Relaxed point defects in LiSbO3 (R-3)

Each is one defect in a periodic cell, named by the atoms that it adds and removes. Nearby atoms may have rearranged, and its site needn't be the most stable one. Unless it was free, the lattice is the bulk crystal's, which may come from another functional.

O in place of one Sb atom (Li16O49Sb15, charge -4, atomic moments summing to 0.9 μB), loosely relaxed in r2SCAN:
80
Lattice="-5.2109 -9.0255 0 -10.4217 0 0 -5.2109 -3.0085 -9.6269" pbc="T T T"
Li -12.938 -4.473 -9.099
Li -10.409 -9.079 -8.953
Li -15.607 -8.972 -8.908
Li -7.771 -4.452 -8.933
O -9.215 -10.391 -8.473
O -14.862 -4.78 -8.509
O -15.387 -3.464 -8.52
O -7.2 -2.759 -8.51
O -12.298 -9.015 -8.33
O -14.763 -7.282 -8.251
O -9.503 -7.311 -8.305
O -12.017 -6.111 -8.295
O -6.814 -6.115 -8.274
O -9.727 -4.546 -8.304
O -12.101 -2.865 -8.316
O -14.667 -10.516 -8.245
O -17.408 -9.071 -8.229
Sb -7.775 -7.566 -7.31
Sb -13.049 -7.529 -7.308
Sb -10.403 -2.916 -7.321
Sb -18.395 -10.632 -7.07
Sb -12.838 -10.6 -7.099
Sb -10.402 -5.987 -7.084
Sb -15.669 -5.889 -6.967
O -16.563 -10.693 -6.103
O -13.726 -8.964 -6.132
O -8.517 -8.936 -6.068
O -16.618 -7.417 -6.069
O -11.419 -7.364 -6.095
O -13.89 -6.173 -6.073
O -8.701 -6.197 -6.095
O -11.08 -4.427 -6.088
O -8.827 -2.882 -6.091
O -11.364 -10.524 -5.951
O -13.862 -2.952 -5.96
O -6.019 -4.554 -5.936
Li -15.621 -9.065 -5.483
Li -10.429 -9.023 -5.418
Li -12.987 -4.476 -5.4
Li -7.807 -4.48 -5.404
Li -5.195 -2.981 -5.304
Li -7.817 -7.543 -4.352
Li -10.445 -2.994 -4.379
Li -13.055 -7.522 -4.344
O -12.067 -9.1 -3.461
O -6.826 -9.123 -3.453
O -14.927 -7.598 -3.462
O -9.727 -7.558 -3.471
O -12.122 -5.859 -3.478
O -4.191 -4.684 -3.514
O -9.457 -4.641 -3.467
O -12.292 -3.068 -3.454
O -7.191 -3.093 -3.526
O -9.563 -1.339 -3.483
O -4.307 -1.282 -3.517
O -6.954 -5.902 -3.439
Sb -10.441 -6.023 -2.454
Sb -5.214 -6.021 -2.5
Sb -7.835 -1.526 -2.543
Sb -2.633 -1.503 -2.51
Sb -10.441 -9.032 -2.299
Sb -13.046 -4.516 -2.301
Sb -7.83 -4.518 -2.29
Sb -15.645 -9.033 -2.233
O -13.912 -9.229 -1.306
O -8.756 -9.209 -1.293
O -11.141 -7.483 -1.279
O -5.917 -7.452 -1.282
O -14.033 -5.886 -1.288
O -8.836 -5.883 -1.257
O -11.354 -4.684 -1.272
O -6.111 -4.658 -1.319
O -8.527 -2.963 -1.293
O -3.352 -2.959 -1.319
O -11.45 -1.422 -1.294
O -6.224 -1.427 -1.326
Li -5.208 -3.02 -0.48
Li -10.412 -3.042 -0.365
Li -7.844 -7.63 -0.312
Li -13.121 -7.45 -0.299

Li in place of one O atom (Li17O47Sb16, charge +1), loosely relaxed in r2SCAN:
80
Lattice="-5.2109 -9.0255 0 -10.4217 0 0 -5.2109 -3.0085 -9.6269" pbc="T T T"
Li -10.461 -8.957 -9.185
Li -12.982 -4.571 -9.162
Li -15.65 -9.041 -9.087
Li -7.823 -4.55 -8.888
O -9.519 -10.611 -8.629
O -12.078 -2.901 -8.421
O -14.643 -10.625 -8.267
O -17.568 -9.132 -8.343
O -12.334 -9.116 -8.336
O -9.493 -7.377 -8.282
O -14.73 -7.347 -8.319
O -11.973 -6.154 -8.346
O -6.801 -6.144 -8.267
O -14.898 -4.598 -8.342
O -9.691 -4.572 -8.271
O -6.952 -2.867 -8.296
Sb -13.005 -7.534 -7.372
Sb -5.186 -2.966 -7.446
Sb -18.376 -10.646 -7.313
Sb -7.787 -7.575 -7.297
Sb -10.443 -3.005 -7.315
Sb -13.026 -10.537 -7.077
Sb -15.609 -6.01 -7.083
Sb -10.382 -6.033 -7.094
O -16.639 -10.723 -6.139
O -11.272 -10.688 -6.148
O -13.685 -8.952 -6.099
O -8.495 -9.039 -6.103
O -16.599 -7.43 -6.096
O -11.428 -7.398 -6.118
O -13.892 -6.217 -6.126
O -8.686 -6.23 -6.08
O -11.124 -4.472 -6.105
O -5.791 -4.392 -6.102
O -8.844 -2.883 -6.078
Li -15.524 -8.988 -5.412
Li -10.45 -8.981 -5.378
Li -7.821 -4.509 -5.295
Li -12.786 -4.933 -5.189
Li -17.961 -10.207 -4.828
Li -13.067 -7.636 -4.353
Li -5.342 -3.075 -4.256
Li -10.384 -3.044 -4.262
Li -7.864 -7.427 -4.239
O -12.025 -9.18 -3.556
O -14.964 -7.604 -3.547
O -9.742 -7.59 -3.511
O -12.151 -5.815 -3.536
O -6.936 -5.815 -3.54
O -9.436 -4.643 -3.505
O -4.218 -4.61 -3.53
O -7.165 -3.092 -3.532
O -9.572 -1.342 -3.518
O -4.243 -1.344 -3.464
O -6.899 -9.173 -3.416
O -12.377 -2.981 -3.442
Sb -5.229 -6.024 -2.564
Sb -10.453 -6.021 -2.523
Sb -7.844 -1.52 -2.55
Sb -15.65 -9.026 -2.294
Sb -10.455 -9.035 -2.308
Sb -13.057 -4.507 -2.29
Sb -7.84 -4.525 -2.28
Sb -2.645 -1.505 -2.274
O -5.97 -7.458 -1.368
O -14.056 -5.918 -1.351
O -13.928 -9.201 -1.349
O -11.184 -7.468 -1.345
O -8.852 -5.916 -1.304
O -11.348 -4.685 -1.317
O -6.121 -4.704 -1.32
O -8.531 -2.951 -1.308
O -6.234 -1.423 -1.347
O -8.803 -9.175 -1.204
O -3.341 -3.002 -1.195
O -11.408 -1.365 -1.206
Li -13.09 -7.515 -0.641
Li -7.841 -7.492 -0.473
Li -10.4 -3.036 -0.473
Li -5.281 -3.029 -0.491

Li in place of one O atom (Li17O47Sb16, charge +3), loosely relaxed in r2SCAN:
80
Lattice="-5.2109 -9.0255 0 -10.4217 0 0 -5.2109 -3.0085 -9.6269" pbc="T T T"
Li -15.528 -8.929 -9.232
Li -10.557 -8.872 -9.19
Li -13.029 -4.575 -9.233
Li -7.964 -4.552 -9.04
O -17.472 -8.857 -8.507
O -12.139 -2.885 -8.443
O -7.15 -2.83 -8.391
O -9.475 -10.735 -8.294
O -12.416 -9.105 -8.331
O -14.748 -7.272 -8.318
O -9.507 -7.344 -8.282
O -12.007 -6.145 -8.335
O -9.753 -4.584 -8.27
O -14.881 -4.508 -8.264
O -14.797 -10.596 -8.222
O -6.806 -5.986 -8.215
Sb -18.137 -10.368 -7.573
Sb -5.47 -3.037 -7.51
Sb -13.037 -7.503 -7.356
Sb -7.803 -7.419 -7.304
Sb -10.488 -3.056 -7.288
Sb -13.165 -10.485 -7.08
Sb -10.439 -6.043 -7.076
Sb -15.597 -5.981 -7.045
O -8.48 -9.083 -6.27
O -16.826 -10.785 -6.174
O -11.354 -10.719 -6.224
O -13.743 -8.909 -6.083
O -16.635 -7.388 -6.089
O -11.457 -7.422 -6.114
O -13.905 -6.194 -6.091
O -11.171 -4.484 -6.084
O -5.783 -4.345 -6.056
O -8.912 -2.859 -6.061
O -8.744 -6.21 -6.046
Li -10.522 -9.027 -5.388
Li -15.484 -8.795 -5.214
Li -7.931 -4.468 -5.177
Li -12.818 -4.927 -5.104
Li -7.642 -10.131 -4.865
Li -12.99 -7.621 -4.326
Li -7.809 -7.413 -4.155
Li -10.377 -3.082 -4.146
Li -5.293 -3.136 -4.138
O -11.987 -9.213 -3.578
O -14.934 -7.632 -3.517
O -9.686 -7.633 -3.54
O -12.128 -5.874 -3.509
O -6.893 -5.851 -3.482
O -9.377 -4.676 -3.505
O -4.175 -4.652 -3.48
O -7.138 -3.14 -3.524
O -9.542 -1.36 -3.517
O -4.185 -1.384 -3.519
O -6.856 -9.195 -3.426
O -12.331 -3.051 -3.437
Sb -10.399 -6.065 -2.553
Sb -7.807 -1.555 -2.568
Sb -5.191 -6.057 -2.516
Sb -15.619 -9.066 -2.274
Sb -10.401 -9.079 -2.342
Sb -2.59 -1.559 -2.308
Sb -13.008 -4.552 -2.246
Sb -7.801 -4.553 -2.237
O -11.117 -7.512 -1.37
O -6.192 -1.451 -1.374
O -13.891 -9.245 -1.336
O -5.889 -7.501 -1.291
O -14.012 -5.968 -1.301
O -8.828 -5.95 -1.285
O -11.275 -4.721 -1.328
O -6.083 -4.738 -1.265
O -8.5 -2.965 -1.296
O -8.762 -9.243 -1.227
O -3.292 -3.025 -1.182
O -11.375 -1.4 -1.2
Li -12.99 -7.59 -1.011
Li -7.813 -7.556 -0.539
Li -10.376 -3.078 -0.53
Li -5.252 -3.023 -0.501

Li in place of one O atom (Li17O47Sb16, charge -1), loosely relaxed in r2SCAN:
80
Lattice="-5.2109 -9.0255 0 -10.4217 0 0 -5.2109 -3.0085 -9.6269" pbc="T T T"
Li -10.305 -8.969 -9.091
Li -7.674 -4.421 -9.092
Li -15.584 -9.005 -8.967
Li -12.927 -4.413 -9.042
O -14.962 -4.697 -8.579
O -9.28 -10.447 -8.469
O -14.457 -10.529 -8.366
O -9.453 -7.31 -8.379
O -6.796 -6.164 -8.426
O -11.917 -6.048 -8.412
O -9.592 -4.451 -8.422
O -6.802 -2.708 -8.36
O -12.187 -8.966 -8.309
O -14.649 -7.364 -8.332
O -12.003 -2.804 -8.286
O -17.441 -9.13 -8.18
Sb -4.994 -2.903 -7.51
Sb -12.936 -7.414 -7.386
Sb -10.282 -2.888 -7.383
Sb -7.748 -7.525 -7.345
Sb -10.265 -5.899 -7.252
Sb -15.622 -5.983 -7.231
Sb -12.879 -10.427 -7.095
Sb -18.168 -10.54 -6.803
O -16.521 -7.403 -6.201
O -8.607 -6.067 -6.229
O -13.84 -6.022 -6.218
O -10.943 -4.387 -6.174
O -8.635 -2.868 -6.203
O -16.182 -10.616 -6.086
O -11.256 -10.49 -6.066
O -13.605 -8.817 -6.107
O -11.37 -7.145 -6.126
O -8.516 -8.712 -6.009
O -5.859 -4.624 -6.034
Li -7.696 -4.517 -5.463
Li -15.513 -8.926 -5.441
Li -10.38 -8.793 -5.424
Li -12.161 -5.474 -5.273
Li -14.53 -4.438 -5.298
Li -5.725 -2.482 -4.469
Li -10.499 -2.921 -4.421
Li -7.931 -7.583 -4.349
Li -13.175 -7.759 -4.238
O -12.123 -9.199 -3.465
O -6.906 -9.174 -3.518
O -15.016 -7.605 -3.514
O -9.839 -7.603 -3.502
O -12.219 -5.923 -3.47
O -7.012 -5.881 -3.516
O -9.546 -4.667 -3.491
O -4.297 -4.664 -3.497
O -12.427 -3.105 -3.538
O -7.253 -3.065 -3.515
O -9.601 -1.341 -3.494
O -4.414 -1.344 -3.522
Sb -10.502 -6.053 -2.46
Sb -5.309 -6.045 -2.516
Sb -7.937 -1.534 -2.455
Sb -2.705 -1.533 -2.542
Sb -15.733 -9.05 -2.3
Sb -10.515 -9.053 -2.278
Sb -13.119 -4.535 -2.294
Sb -7.917 -4.548 -2.331
O -14.035 -9.212 -1.288
O -8.793 -9.212 -1.335
O -11.2 -7.499 -1.271
O -6.025 -7.487 -1.335
O -14.13 -5.906 -1.304
O -8.884 -5.936 -1.296
O -11.421 -4.708 -1.301
O -6.204 -4.688 -1.348
O -8.613 -3.011 -1.309
O -3.416 -2.97 -1.342
O -11.537 -1.415 -1.316
O -6.303 -1.427 -1.286
Li -5.325 -3.052 -0.591
Li -7.891 -7.558 -0.453
Li -10.47 -2.951 -0.501
Li -13.06 -7.44 -0.201

Li in place of one O atom (Li17O47Sb16, charge -3), loosely relaxed in r2SCAN:
80
Lattice="-5.2109 -9.0255 0 -10.4217 0 0 -5.2109 -3.0085 -9.6269" pbc="T T T"
Li -10.334 -9.103 -9.481
Li -12.984 -4.423 -9.075
Li -15.554 -9.051 -9.03
Li -7.637 -4.448 -8.995
O -9.268 -10.517 -8.45
O -14.43 -10.607 -8.366
O -9.476 -7.309 -8.425
O -11.983 -6.094 -8.424
O -6.769 -6.148 -8.386
O -14.91 -4.721 -8.446
O -9.626 -4.48 -8.406
O -12.201 -9.05 -8.345
O -14.713 -7.41 -8.312
O -11.982 -2.802 -8.315
O -6.728 -2.781 -8.294
O -17.439 -9.077 -8.231
Sb -12.975 -7.506 -7.417
Sb -7.781 -7.488 -7.365
Sb -10.285 -2.923 -7.358
Sb -10.342 -5.941 -7.273
Sb -4.971 -2.99 -7.332
Sb -12.859 -10.517 -7.089
Sb -15.614 -6.005 -7.115
Sb -18.152 -10.495 -6.946
O -8.686 -6.073 -6.253
O -11.4 -7.229 -6.168
O -13.868 -6.203 -6.174
O -11.04 -4.425 -6.194
O -8.647 -2.941 -6.188
O -16.158 -10.602 -6.115
O -13.592 -8.924 -6.136
O -8.563 -8.714 -6.074
O -16.589 -7.412 -6.149
O -5.983 -4.587 -6.083
O -11.266 -10.583 -5.996
Li -10.407 -8.865 -5.445
Li -15.476 -8.937 -5.338
Li -12.412 -5.383 -5.303
Li -7.769 -4.642 -5.316
Li -13.645 -2.886 -4.796
Li -5.624 -2.884 -4.378
Li -13.096 -7.805 -4.306
Li -8.021 -7.616 -4.332
Li -10.465 -2.952 -4.299
O -4.074 -4.14 -3.718
O -14.837 -7.97 -3.644
O -7.442 -5.912 -3.602
O -12.116 -9.259 -3.477
O -6.888 -9.141 -3.456
O -9.913 -7.588 -3.522
O -12.25 -5.869 -3.518
O -7.282 -3.116 -3.508
O -4.313 -1.315 -3.519
O -9.68 -4.57 -3.395
O -12.267 -2.936 -3.441
O -9.632 -1.524 -3.339
Sb -5.337 -6.031 -2.989
Sb -10.588 -6.031 -2.463
Sb -7.912 -1.598 -2.434
Sb -2.645 -1.442 -2.408
Sb -10.523 -9.054 -2.303
Sb -15.656 -9.039 -2.268
Sb -7.975 -4.592 -2.293
Sb -13.164 -4.452 -2.336
O -5.948 -7.439 -1.433
O -14.146 -5.838 -1.43
O -6.237 -4.737 -1.447
O -8.821 -9.118 -1.304
O -11.278 -7.516 -1.308
O -11.493 -4.697 -1.29
O -3.373 -2.889 -1.267
O -6.241 -1.47 -1.31
O -13.953 -9.261 -1.23
O -9.006 -5.944 -1.234
O -8.569 -3.033 -1.219
O -11.507 -1.323 -1.181
Li -5.322 -3.164 -0.673
Li -7.817 -7.472 -0.535
Li -13.171 -7.431 -0.388
Li -10.47 -2.979 -0.441

Li in place of one O atom (Li17O47Sb16, charge +2, atomic moments summing to 0.7 μB), loosely relaxed in r2SCAN:
80
Lattice="-5.2109 -9.0255 0 -10.4217 0 0 -5.2109 -3.0085 -9.6269" pbc="T T T"
Li -10.536 -8.895 -9.186
Li -13.022 -4.574 -9.193
Li -15.617 -8.981 -9.147
Li -7.912 -4.537 -8.957
O -9.558 -10.632 -8.543
O -17.56 -9.013 -8.414
O -12.139 -2.883 -8.441
O -12.394 -9.104 -8.33
O -14.761 -7.3 -8.32
O -9.523 -7.342 -8.293
O -12.011 -6.144 -8.339
O -6.82 -6.064 -8.251
O -9.749 -4.561 -8.271
O -14.906 -4.541 -8.308
O -7.063 -2.846 -8.331
O -14.736 -10.605 -8.246
Sb -5.334 -2.977 -7.475
Sb -18.318 -10.51 -7.43
Sb -13.043 -7.511 -7.362
Sb -7.817 -7.491 -7.311
Sb -10.497 -3.013 -7.301
Sb -13.117 -10.507 -7.076
Sb -15.624 -5.983 -7.067
Sb -10.432 -6.022 -7.087
O -16.771 -10.74 -6.159
O -11.327 -10.683 -6.184
O -8.538 -9.041 -6.185
O -13.729 -8.923 -6.088
O -16.645 -7.392 -6.091
O -11.463 -7.395 -6.113
O -13.923 -6.197 -6.109
O -8.732 -6.208 -6.073
O -11.172 -4.466 -6.096
O -5.8 -4.354 -6.081
O -8.909 -2.859 -6.063
Li -10.511 -8.985 -5.396
Li -15.498 -8.816 -5.264
Li -7.898 -4.47 -5.232
Li -12.813 -4.927 -5.139
Li -7.637 -10.117 -4.847
Li -12.992 -7.624 -4.326
Li -7.82 -7.398 -4.216
Li -10.371 -3.065 -4.199
Li -5.299 -3.128 -4.203
O -11.973 -9.212 -3.577
O -14.938 -7.632 -3.543
O -9.686 -7.622 -3.532
O -12.118 -5.861 -3.519
O -6.894 -5.837 -3.512
O -9.39 -4.667 -3.501
O -4.175 -4.646 -3.502
O -7.134 -3.128 -3.529
O -9.529 -1.361 -3.512
O -4.176 -1.384 -3.5
O -6.849 -9.205 -3.423
O -12.318 -3.047 -3.425
Sb -7.796 -1.545 -2.56
Sb -10.402 -6.059 -2.536
Sb -5.194 -6.055 -2.54
Sb -15.608 -9.058 -2.283
Sb -10.392 -9.076 -2.337
Sb -13.011 -4.551 -2.26
Sb -7.802 -4.547 -2.255
Sb -2.585 -1.557 -2.292
O -11.122 -7.514 -1.367
O -6.182 -1.449 -1.37
O -13.879 -9.225 -1.346
O -5.916 -7.494 -1.336
O -14.016 -5.968 -1.331
O -8.817 -5.944 -1.296
O -11.295 -4.735 -1.307
O -6.083 -4.737 -1.289
O -8.491 -2.963 -1.299
O -8.752 -9.229 -1.221
O -3.294 -3.031 -1.186
O -11.361 -1.397 -1.204
Li -12.992 -7.571 -0.807
Li -7.805 -7.54 -0.501
Li -10.372 -3.076 -0.494
Li -5.246 -3.034 -0.487

Li in place of one Sb atom (Li17O48Sb15, charge -4), loosely relaxed in r2SCAN:
80
Lattice="-5.2109 -9.0255 0 -10.4217 0 0 -5.2109 -3.0085 -9.6269" pbc="T T T"
Li -10.396 -9.13 -8.925
Li -15.631 -9.022 -8.941
Li -13.134 -4.471 -8.92
Li -7.726 -4.435 -8.923
O -9.302 -10.574 -8.444
O -14.931 -4.7 -8.439
O -7.028 -2.766 -8.443
O -14.635 -10.58 -8.269
O -17.477 -9.105 -8.268
O -12.3 -9.039 -8.326
O -14.78 -7.381 -8.269
O -9.521 -7.349 -8.304
O -12.028 -6.125 -8.302
O -6.861 -6.13 -8.324
O -9.715 -4.567 -8.302
O -12.1 -2.872 -8.326
Li -5.209 -3.003 -7.756
Sb -7.774 -7.551 -7.327
Sb -13.074 -7.54 -7.327
Sb -10.415 -2.952 -7.327
Sb -18.378 -10.628 -7.088
Sb -12.866 -10.598 -7.09
Sb -10.421 -6.016 -7.093
Sb -15.649 -5.841 -7.088
O -16.558 -10.691 -6.125
O -13.723 -8.991 -6.126
O -8.519 -8.945 -6.096
O -16.613 -7.389 -6.126
O -11.438 -7.391 -6.1
O -13.91 -6.199 -6.095
O -8.721 -6.209 -6.1
O -11.104 -4.446 -6.101
O -8.834 -2.902 -6.098
O -11.319 -10.596 -6.021
O -6.006 -4.509 -6.015
O -13.938 -2.947 -6.023
Li -15.632 -9.024 -5.541
Li -10.437 -9.061 -5.438
Li -13.053 -4.481 -5.438
Li -7.779 -4.506 -5.436
Li -5.212 -3.01 -5.082
Li -13.035 -7.512 -4.368
Li -7.817 -7.536 -4.369
Li -10.407 -3.005 -4.369
O -12.048 -9.104 -3.469
O -6.818 -9.127 -3.496
O -14.915 -7.583 -3.497
O -9.711 -7.556 -3.485
O -12.108 -5.862 -3.486
O -6.935 -5.884 -3.47
O -4.176 -4.667 -3.526
O -9.442 -4.634 -3.485
O -12.279 -3.066 -3.471
O -7.161 -3.074 -3.525
O -9.529 -1.344 -3.498
O -4.29 -1.285 -3.524
Sb -10.421 -6.018 -2.464
Sb -5.202 -6.01 -2.52
Sb -7.814 -1.516 -2.518
Sb -2.614 -1.504 -2.518
Sb -15.63 -9.028 -2.296
Sb -10.418 -9.024 -2.305
Sb -13.026 -4.517 -2.306
Sb -7.818 -4.51 -2.306
O -13.925 -9.209 -1.315
O -8.723 -9.201 -1.302
O -11.115 -7.478 -1.285
O -5.905 -7.458 -1.318
O -14.026 -5.897 -1.304
O -8.808 -5.89 -1.286
O -11.338 -4.686 -1.286
O -6.099 -4.655 -1.336
O -8.514 -2.958 -1.303
O -3.342 -2.959 -1.336
O -11.431 -1.389 -1.316
O -6.19 -1.417 -1.336
Li -5.211 -3.01 -0.491
Li -7.757 -7.673 -0.312
Li -13.189 -7.497 -0.309
Li -10.313 -2.881 -0.306

Li in place of one Sb atom (Li17O48Sb15, charge -3, atomic moments summing to 0.8 μB), loosely relaxed in r2SCAN:
80
Lattice="-5.2109 -9.0255 0 -10.4217 0 0 -5.2109 -3.0085 -9.6269" pbc="T T T"
Li -10.397 -9.105 -8.966
Li -15.633 -9.023 -8.987
Li -13.108 -4.487 -8.965
Li -7.756 -4.455 -8.965
O -9.315 -10.578 -8.433
O -14.922 -4.695 -8.424
O -7.033 -2.78 -8.421
O -14.646 -10.59 -8.263
O -17.479 -9.087 -8.272
O -12.3 -9.058 -8.314
O -14.767 -7.389 -8.269
O -9.516 -7.343 -8.303
O -12.025 -6.136 -8.301
O -6.848 -6.119 -8.314
O -9.723 -4.566 -8.3
O -12.115 -2.869 -8.318
Li -5.206 -3.004 -7.796
Sb -13.061 -7.545 -7.322
Sb -7.778 -7.536 -7.322
Sb -10.427 -2.967 -7.32
Sb -18.361 -10.588 -7.114
Sb -12.909 -10.599 -7.097
Sb -10.421 -6.016 -7.092
Sb -15.624 -5.876 -7.106
O -16.579 -10.697 -6.121
O -13.711 -9.001 -6.114
O -8.517 -8.94 -6.097
O -16.611 -7.368 -6.117
O -11.431 -7.401 -6.099
O -13.906 -6.204 -6.093
O -8.717 -6.196 -6.099
O -11.118 -4.451 -6.099
O -8.843 -2.903 -6.09
O -11.333 -10.633 -6.013
O -5.961 -4.507 -6.006
O -13.958 -2.911 -6.008
Li -15.634 -9.023 -5.484
Li -10.421 -9.054 -5.409
Li -13.055 -4.499 -5.41
Li -7.79 -4.496 -5.41
Li -5.21 -3.009 -4.939
Li -13.025 -7.509 -4.343
Li -7.824 -7.528 -4.344
Li -10.407 -3.016 -4.339
O -12.038 -9.117 -3.488
O -6.817 -9.127 -3.505
O -14.915 -7.582 -3.505
O -9.712 -7.561 -3.488
O -12.111 -5.859 -3.486
O -6.928 -5.869 -3.489
O -4.178 -4.656 -3.529
O -9.437 -4.633 -3.487
O -12.293 -3.066 -3.488
O -7.153 -3.077 -3.53
O -9.529 -1.342 -3.506
O -4.298 -1.293 -3.529
Sb -10.42 -6.019 -2.471
Sb -5.202 -6.01 -2.526
Sb -7.814 -1.515 -2.526
Sb -2.614 -1.501 -2.525
Sb -15.63 -9.027 -2.3
Sb -10.419 -9.024 -2.302
Sb -13.024 -4.514 -2.302
Sb -7.816 -4.512 -2.302
O -13.924 -9.208 -1.321
O -8.722 -9.203 -1.305
O -11.123 -7.476 -1.288
O -5.905 -7.457 -1.322
O -14.028 -5.894 -1.306
O -8.805 -5.898 -1.289
O -11.33 -4.681 -1.288
O -6.099 -4.663 -1.333
O -8.511 -2.955 -1.306
O -3.333 -2.953 -1.332
O -11.432 -1.387 -1.321
O -6.197 -1.412 -1.333
Li -5.211 -3.01 -0.503
Li -13.177 -7.51 -0.35
Li -7.75 -7.648 -0.35
Li -10.334 -2.887 -0.343

Sb in place of one O atom (Li16O47Sb17, charge +1), loosely relaxed in r2SCAN:
80
Lattice="-5.2109 -9.0255 0 -10.4217 0 0 -5.2109 -3.0085 -9.6269" pbc="T T T"
Li -10.258 -9.111 -9.08
Li -12.896 -4.465 -9.091
Li -15.475 -9.031 -9.037
Li -7.563 -4.478 -9.032
O -9.533 -4.539 -8.479
O -14.403 -10.623 -8.408
O -9.331 -7.397 -8.433
O -14.582 -7.344 -8.363
O -6.629 -6.157 -8.413
O -11.871 -6.132 -8.447
O -11.955 -2.841 -8.351
O -17.383 -9.108 -8.33
O -12.138 -9.095 -8.323
O -6.733 -2.819 -8.259
O -9.262 -10.646 -8.242
O -14.701 -4.556 -8.204
Sb -10.226 -2.993 -7.455
Sb -12.87 -7.525 -7.424
Sb -7.643 -7.523 -7.388
Sb -10.201 -6.016 -7.333
Sb -5.106 -2.997 -7.201
Sb -12.886 -10.51 -7.093
Sb -15.495 -6.037 -7.129
Sb -18.014 -10.485 -7.034
O -16.146 -10.633 -6.21
O -16.472 -7.447 -6.183
O -11.259 -7.3 -6.214
O -8.568 -6.17 -6.243
O -5.95 -4.586 -6.15
O -10.881 -4.505 -6.247
O -8.663 -2.935 -6.185
O -13.583 -8.925 -6.144
O -8.385 -8.86 -6.108
O -13.767 -6.282 -6.119
O -11.261 -10.652 -5.994
Li -15.478 -9.006 -5.406
Li -10.302 -8.931 -5.399
Li -7.735 -4.602 -5.403
Sb -13.402 -3.629 -5.436
Li -11.923 -5.8 -5.237
Li -10.18 -2.873 -4.522
Li -13.358 -7.708 -4.304
Li -7.977 -7.517 -4.349
Li -5.644 -2.753 -4.234
O -12.237 -9.108 -3.479
O -7.012 -9.11 -3.471
O -15.131 -7.539 -3.512
O -9.935 -7.518 -3.515
O -7.12 -5.802 -3.532
O -9.63 -4.603 -3.487
O -4.408 -4.546 -3.458
O -12.609 -2.98 -3.543
O -7.364 -3.006 -3.513
O -4.495 -1.274 -3.506
O -9.686 -1.25 -3.518
O -12.321 -5.828 -3.442
Sb -10.601 -5.976 -2.452
Sb -5.427 -5.986 -2.523
Sb -8.025 -1.458 -2.469
Sb -2.823 -1.416 -2.447
Sb -15.823 -8.984 -2.287
Sb -10.638 -8.962 -2.302
Sb -8.015 -4.469 -2.309
Sb -13.242 -4.494 -2.226
O -14.129 -9.149 -1.285
O -8.931 -9.098 -1.314
O -11.306 -7.419 -1.274
O -6.108 -7.424 -1.309
O -14.241 -5.897 -1.289
O -8.995 -5.855 -1.272
O -11.515 -4.601 -1.314
O -6.305 -4.629 -1.347
O -8.714 -2.919 -1.296
O -3.491 -2.905 -1.293
O -11.615 -1.359 -1.28
O -6.394 -1.356 -1.301
Li -5.436 -2.975 -0.638
Li -7.978 -7.463 -0.513
Li -10.589 -3.018 -0.528
Li -13.175 -7.528 -0.402

Sb in place of one O atom (Li16O47Sb17, charge +3), loosely relaxed in r2SCAN:
80
Lattice="-5.2109 -9.0255 0 -10.4217 0 0 -5.2109 -3.0085 -9.6269" pbc="T T T"
Li -10.541 -8.827 -9.222
Li -12.918 -4.592 -9.234
Li -15.664 -8.982 -9.14
O -9.702 -10.653 -8.866
Li -7.92 -4.559 -8.671
O -12.012 -2.849 -8.532
O -17.63 -9.006 -8.395
O -14.879 -4.55 -8.363
O -7.103 -2.838 -8.373
O -12.365 -9.075 -8.341
O -14.746 -7.297 -8.329
O -11.971 -6.13 -8.341
O -14.703 -10.546 -8.227
O -9.529 -7.377 -8.181
O -6.827 -6.08 -8.224
O -9.745 -4.545 -8.242
Sb -18.492 -10.608 -7.721
Sb -5.34 -2.966 -7.624
Sb -13.022 -7.488 -7.377
Sb -10.457 -2.955 -7.301
Sb -7.807 -7.501 -7.228
Sb -13.07 -10.483 -7.082
Sb -15.608 -5.969 -7.088
Sb -10.42 -5.981 -7.044
O -11.235 -10.664 -6.274
O -5.773 -4.304 -6.155
O -16.504 -10.603 -6.066
O -13.653 -8.906 -6.074
O -16.601 -7.376 -6.083
O -11.483 -7.316 -6.066
O -13.918 -6.185 -6.127
O -11.179 -4.385 -6.081
O -8.827 -2.874 -6.087
O -8.486 -8.94 -5.963
O -8.713 -6.149 -6.038
Li -15.477 -8.887 -5.441
Li -10.59 -8.902 -5.359
Li -7.828 -4.498 -5.264
Li -12.79 -5.041 -5.132
Sb -13.018 -1.658 -4.932
Li -13.015 -7.663 -4.365
Li -5.397 -3.294 -4.353
Li -7.921 -7.348 -4.271
Li -10.11 -3.083 -4.34
O -11.944 -9.206 -3.558
O -14.945 -7.644 -3.609
O -6.895 -5.785 -3.596
O -7.141 -3.116 -3.554
O -6.96 -9.389 -3.496
O -9.705 -7.626 -3.47
O -12.131 -5.837 -3.48
O -9.395 -4.671 -3.509
O -4.15 -4.627 -3.502
O -9.522 -1.378 -3.549
O -4.189 -1.417 -3.262
O -12.28 -2.981 -3.207
Sb -5.217 -6.063 -2.609
Sb -7.787 -1.545 -2.574
Sb -10.41 -6.032 -2.512
Sb -15.604 -9.074 -2.361
Sb -7.802 -4.545 -2.28
Sb -10.427 -9.031 -2.237
Sb -13.036 -4.567 -2.19
Sb -2.619 -1.543 -1.985
O -6.043 -7.534 -1.523
O -13.892 -9.213 -1.407
O -11.155 -7.461 -1.315
O -14.076 -5.993 -1.339
O -8.814 -5.924 -1.301
O -6.086 -4.757 -1.326
O -11.31 -4.738 -1.254
O -8.481 -2.962 -1.32
O -6.226 -1.427 -1.315
O -8.79 -9.149 -1.084
O -11.315 -1.322 -1.138
Li -13.045 -7.57 -0.988
O -3.326 -3.086 -1.039
Li -7.809 -7.463 -0.471
Li -10.311 -3.093 -0.484
Li -5.314 -3.052 -0.455
